Computed properties of Ag2CdS4 (I41/a)

This crystal was built from Ag2CdO4 (I41/a; itself a constructed crystal) by replacing O by S.

Structure relaxed by r2SCAN in our DFT code. Also run on that structure: the hybrid HSE06 (VASP). Relaxed separately: PBEsol (our DFT code).

Computing times, on virtual CPUs of a shared AMD EPYC server
Method | k-points | One run
r2SCAN (our DFT code) | 6×6×6 | 2.3 min on 1 CPU
PBEsol (our DFT code) | 6×6×6 | 80 s on 1 CPU
PBE0 (VASP) | 4×4×4 | not given
HSE06 (VASP) | 4×4×4 | not given
One run is the wall time to compute the 14-atom cell from scratch, at fixed geometry with those k-points, plus any analysis of its bands, orbitals and charges, which differs between methods.

The formation energy's elemental references include the S8 molecule.

Property | r2SCAN | HSE06 | PBEsol
Band gap (eV) | 0.17 | 0.51 | 0.05
Formation energy (eV/atom) | −0.113 | n/a | −0.062
Volume per atom (Å³) | 20.17 | n/a | 19.42
Bulk modulus (GPa) | n/a | n/a | 68
Shear modulus (GPa) | n/a | n/a | 19

PBE0 typically makes a semiconductor's gap 0.5 eV too wide. The hybrid PBE0 in the program VASP disagrees on the band gap, giving 1.12 eV. The machine-learned potential SevenNet-0 has no result, as it relaxes the crystal to another structure.

At 0 K, r2SCAN finds no imaginary vibration at the zone centre.

The crystal is tetragonal (I41/a). Its primitive cell in extended XYZ format, in Å:
14
Lattice="-3.4031 3.4031 6.0968 3.4031 -3.4031 6.0968 3.4031 3.4031 -6.0968" pbc="T T T"
S 1.081 2.094 -0.585
S -1.081 1.309 3.633
S 1.309 1.081 8.561
S -1.309 2.323 6.681
S 2.323 1.309 5.512
S 4.484 2.094 -2.464
S 2.094 2.323 2.464
S 4.713 1.081 0.585
Ag 0 1.702 1.524
Ag -1.702 3.403 4.573
Ag 0 5.105 1.524
Ag 1.702 3.403 4.573
Cd 3.403 0 3.048
Cd 0 0 6.097